Relaxed structures: Hf2SiAsTe2

One point defect at a time was put into a sheet of Hf2SiAsTe2: Si vacancy; Hf-on-Te antisite. The perfect cell has 54 atoms. Its lattice was held, and the atoms relaxed.

A sheet of Hf2SiAsTe2, relaxed in r2SCAN:
54
Lattice="11.1427 0 0 0 11.1427 0 0 0 19.9398" pbc="T T F"
Te 0 1.857 6.528
Te 3.714 1.857 6.528
Te 7.428 1.857 6.528
Te 0 5.571 6.528
Te 3.714 5.571 6.528
Te 7.428 5.571 6.528
Te 0 9.286 6.528
Te 3.714 9.286 6.528
Te 7.428 9.286 6.528
Hf 1.857 0 7.924
Hf 5.571 0 7.924
Hf 9.286 0 7.924
Hf 1.857 3.714 7.924
Hf 5.571 3.714 7.924
Hf 9.286 3.714 7.924
Hf 1.857 7.428 7.924
Hf 5.571 7.428 7.924
Hf 9.286 7.428 7.924
Si 0 0 9.97
Si 3.714 0 9.97
Si 7.428 0 9.97
As 1.857 1.857 9.97
As 5.571 1.857 9.97
As 9.286 1.857 9.97
Si 0 3.714 9.97
Si 3.714 3.714 9.97
Si 7.428 3.714 9.97
As 1.857 5.571 9.97
As 5.571 5.571 9.97
As 9.286 5.571 9.97
Si 0 7.428 9.97
Si 3.714 7.428 9.97
Si 7.428 7.428 9.97
As 1.857 9.286 9.97
As 5.571 9.286 9.97
As 9.286 9.286 9.97
Hf 0 1.857 12.016
Hf 3.714 1.857 12.016
Hf 7.428 1.857 12.016
Hf 0 5.571 12.016
Hf 3.714 5.571 12.016
Hf 7.428 5.571 12.016
Hf 0 9.286 12.016
Hf 3.714 9.286 12.016
Hf 7.428 9.286 12.016
Te 1.857 0 13.411
Te 5.571 0 13.411
Te 9.286 0 13.411
Te 1.857 3.714 13.411
Te 5.571 3.714 13.411
Te 9.286 3.714 13.411
Te 1.857 7.428 13.411
Te 5.571 7.428 13.411
Te 9.286 7.428 13.411

A sheet of Hf2SiAsTe2, relaxed in PBEsol:
54
Lattice="11.028 0 0 0 11.028 0 0 0 19.9398" pbc="T T F"
Te 0 1.838 6.548
Te 3.676 1.838 6.548
Te 7.352 1.838 6.548
Te 0 5.514 6.548
Te 3.676 5.514 6.548
Te 7.352 5.514 6.548
Te 0 9.19 6.548
Te 3.676 9.19 6.548
Te 7.352 9.19 6.548
Hf 1.838 0 7.927
Hf 5.514 0 7.927
Hf 9.19 0 7.927
Hf 1.838 3.676 7.927
Hf 5.514 3.676 7.927
Hf 9.19 3.676 7.927
Hf 1.838 7.352 7.927
Hf 5.514 7.352 7.927
Hf 9.19 7.352 7.927
Si 0 0 9.97
Si 3.676 0 9.97
Si 7.352 0 9.97
As 1.838 1.838 9.97
As 5.514 1.838 9.97
As 9.19 1.838 9.97
Si 0 3.676 9.97
Si 3.676 3.676 9.97
Si 7.352 3.676 9.97
As 1.838 5.514 9.97
As 5.514 5.514 9.97
As 9.19 5.514 9.97
Si 0 7.352 9.97
Si 3.676 7.352 9.97
Si 7.352 7.352 9.97
As 1.838 9.19 9.97
As 5.514 9.19 9.97
As 9.19 9.19 9.97
Hf 0 1.838 12.012
Hf 3.676 1.838 12.012
Hf 7.352 1.838 12.012
Hf 0 5.514 12.012
Hf 3.676 5.514 12.012
Hf 7.352 5.514 12.012
Hf 0 9.19 12.012
Hf 3.676 9.19 12.012
Hf 7.352 9.19 12.012
Te 1.838 0 13.392
Te 5.514 0 13.392
Te 9.19 0 13.392
Te 1.838 3.676 13.392
Te 5.514 3.676 13.392
Te 9.19 3.676 13.392
Te 1.838 7.352 13.392
Te 5.514 7.352 13.392
Te 9.19 7.352 13.392

A neutral Si vacancy in a sheet of Hf2SiAsTe2, 54-atom cell, relaxed in r2SCAN:
53
Lattice="11.1427 0 0 0 11.1427 0 0 0 19.9398" pbc="T T F"
Te 3.722 1.858 6.529
Te 7.421 1.858 6.529
Te 0 5.571 6.514
Te 3.722 5.571 6.522
Te 7.421 5.571 6.522
Te 3.722 9.285 6.529
Te 7.421 9.285 6.529
Te 0 1.807 6.635
Te 0 9.335 6.635
Hf 1.934 0 7.945
Hf 5.571 0 7.941
Hf 9.209 0 7.945
Hf 1.868 3.724 7.92
Hf 5.571 3.717 7.933
Hf 9.275 3.724 7.92
Hf 1.868 7.419 7.92
Hf 5.571 7.426 7.933
Hf 9.275 7.419 7.92
Si 0 3.708 9.946
Si 0 7.434 9.946
Si 3.708 0 9.994
Si 7.434 0 9.994
As 1.823 1.823 9.97
As 9.32 1.823 9.97
As 5.571 1.861 9.976
Si 3.69 3.69 9.97
Si 7.453 3.69 9.97
As 1.861 5.571 9.964
As 5.571 5.571 9.97
As 9.281 5.571 9.964
Si 3.69 7.453 9.97
Si 7.453 7.453 9.97
As 1.823 9.32 9.97
As 5.571 9.281 9.976
As 9.32 9.32 9.97
Hf 0 1.934 11.994
Hf 3.724 1.868 12.02
Hf 7.419 1.868 12.02
Hf 0 5.571 11.999
Hf 3.717 5.571 12.007
Hf 7.426 5.571 12.007
Hf 0 9.209 11.994
Hf 3.724 9.275 12.02
Hf 7.419 9.275 12.02
Te 1.807 0 13.305
Te 9.335 0 13.305
Te 5.571 0 13.426
Te 1.858 3.722 13.411
Te 5.571 3.722 13.418
Te 9.285 3.722 13.411
Te 1.858 7.421 13.411
Te 5.571 7.421 13.418
Te 9.285 7.421 13.411

A neutral Si vacancy in a sheet of Hf2SiAsTe2, 54-atom cell, relaxed in PBEsol:
53
Lattice="11.028 0 0 0 11.028 0 0 0 19.9398" pbc="T T F"
Te 3.684 1.838 6.549
Te 7.344 1.838 6.549
Te 0 5.514 6.534
Te 3.683 5.514 6.539
Te 7.345 5.514 6.539
Te 3.684 9.19 6.549
Te 7.344 9.19 6.549
Te 0 1.794 6.647
Te 0 9.234 6.647
Hf 5.514 0 7.941
Hf 1.849 3.683 7.921
Hf 5.514 3.677 7.935
Hf 9.179 3.683 7.921
Hf 1.849 7.345 7.921
Hf 9.179 7.345 7.921
Hf 5.514 7.351 7.935
Hf 1.902 0 7.952
Hf 9.126 0 7.952
Si 0 3.672 9.946
Si 0 7.356 9.946
Si 3.672 0 9.993
Si 7.356 0 9.993
As 1.803 1.803 9.97
As 5.514 1.84 9.977
As 9.225 1.803 9.97
Si 3.648 3.648 9.97
Si 7.38 3.648 9.97
As 1.84 5.514 9.963
As 5.514 5.514 9.97
As 9.188 5.514 9.963
Si 3.648 7.38 9.97
Si 7.38 7.38 9.97
As 1.803 9.225 9.97
As 5.514 9.188 9.977
As 9.225 9.225 9.97
Hf 3.683 1.849 12.019
Hf 7.345 1.849 12.019
Hf 0 1.902 11.988
Hf 0 5.514 11.999
Hf 3.677 5.514 12.005
Hf 7.351 5.514 12.005
Hf 0 9.126 11.988
Hf 3.683 9.179 12.019
Hf 7.345 9.179 12.019
Te 1.794 0 13.292
Te 9.234 0 13.292
Te 5.514 0 13.406
Te 1.838 3.684 13.39
Te 5.514 3.683 13.4
Te 9.19 3.684 13.39
Te 1.838 7.344 13.39
Te 5.514 7.345 13.4
Te 9.19 7.344 13.39

A neutral Hf-on-Te antisite in a sheet of Hf2SiAsTe2, 54-atom cell, relaxed in r2SCAN:
54
Lattice="11.1427 0 0 0 11.1427 0 0 0 19.9398" pbc="T T F"
Te 3.72 1.863 6.517
Te 7.428 1.864 6.521
Te 11.137 1.863 6.517
Te 3.727 5.571 6.519
Te 7.428 5.571 6.532
Te 11.13 5.571 6.519
Te 3.72 9.279 6.517
Te 7.428 9.279 6.521
Te 11.137 9.279 6.517
Hf 1.857 0 7.894
Hf 5.576 0 7.91
Hf 9.281 0 7.91
Hf 1.857 3.723 7.899
Hf 5.577 3.715 7.93
Hf 9.28 3.715 7.93
Hf 1.857 7.419 7.899
Hf 5.577 7.428 7.93
Hf 9.28 7.428 7.93
Si 0.014 0 9.948
Si 3.7 0 9.948
As 1.857 1.868 9.933
As 1.857 9.274 9.933
Si 7.428 0 9.967
As 5.578 1.843 9.968
As 9.279 1.843 9.968
Si 0.003 3.729 9.966
Si 3.711 3.729 9.966
Si 7.428 3.695 9.986
As 1.857 5.571 9.961
As 5.566 5.571 9.981
As 9.291 5.571 9.981
Si 0.003 7.414 9.966
Si 3.711 7.414 9.966
Si 7.428 7.447 9.986
As 5.578 9.3 9.968
As 9.279 9.3 9.968
Hf 7.428 1.848 12.034
Hf 0.021 1.869 11.979
Hf 3.693 1.869 11.979
Hf 0.009 5.571 12.03
Hf 3.705 5.571 12.03
Hf 7.428 5.571 12.036
Hf 0.021 9.274 11.979
Hf 3.693 9.274 11.979
Hf 7.428 9.295 12.034
Te 5.579 3.719 13.405
Te 9.278 3.719 13.405
Te 5.579 7.424 13.405
Te 9.278 7.424 13.405
Hf 1.857 0 13.497
Te 5.414 0 13.476
Te 9.442 0 13.476
Te 1.857 3.588 13.477
Te 1.857 7.554 13.477

A neutral Hf-on-Te antisite in a sheet of Hf2SiAsTe2, 54-atom cell, relaxed in PBEsol:
54
Lattice="11.028 0 0 0 11.028 0 0 0 19.9398" pbc="T T F"
Te 3.682 1.844 6.538
Te 7.352 1.845 6.538
Te 11.022 1.844 6.538
Te 3.69 5.514 6.538
Te 7.352 5.514 6.549
Te 11.014 5.514 6.538
Te 3.682 9.184 6.538
Te 7.352 9.183 6.538
Te 11.022 9.184 6.538
Hf 1.838 0 7.899
Hf 5.52 0 7.911
Hf 9.184 0 7.911
Hf 1.838 3.686 7.903
Hf 5.52 3.677 7.935
Hf 9.184 3.677 7.935
Hf 1.838 7.342 7.903
Hf 5.52 7.351 7.935
Hf 9.184 7.351 7.935
Si 0.012 0 9.948
Si 3.664 0 9.948
As 1.838 1.849 9.933
As 1.838 9.179 9.933
Si 7.352 0 9.964
As 5.52 1.825 9.968
As 9.184 1.825 9.968
Si 0.003 3.689 9.966
Si 3.673 3.689 9.966
Si 7.352 3.658 9.986
As 1.838 5.514 9.962
As 5.509 5.514 9.982
As 9.195 5.514 9.982
Si 0.003 7.339 9.966
Si 3.673 7.339 9.966
Si 7.352 7.37 9.986
As 5.52 9.203 9.968
As 9.184 9.203 9.968
Hf 0.02 1.846 11.975
Hf 3.656 1.846 11.975
Hf 7.352 1.822 12.034
Hf 0.013 5.514 12.031
Hf 3.663 5.514 12.031
Hf 7.352 5.514 12.032
Hf 0.02 9.182 11.975
Hf 3.656 9.182 11.975
Hf 7.352 9.206 12.034
Te 5.516 3.675 13.383
Te 9.188 3.675 13.383
Te 5.516 7.353 13.383
Te 9.188 7.353 13.383
Hf 1.838 0 13.477
Te 5.37 0 13.456
Te 9.334 0 13.456
Te 1.838 3.557 13.457
Te 1.838 7.471 13.457
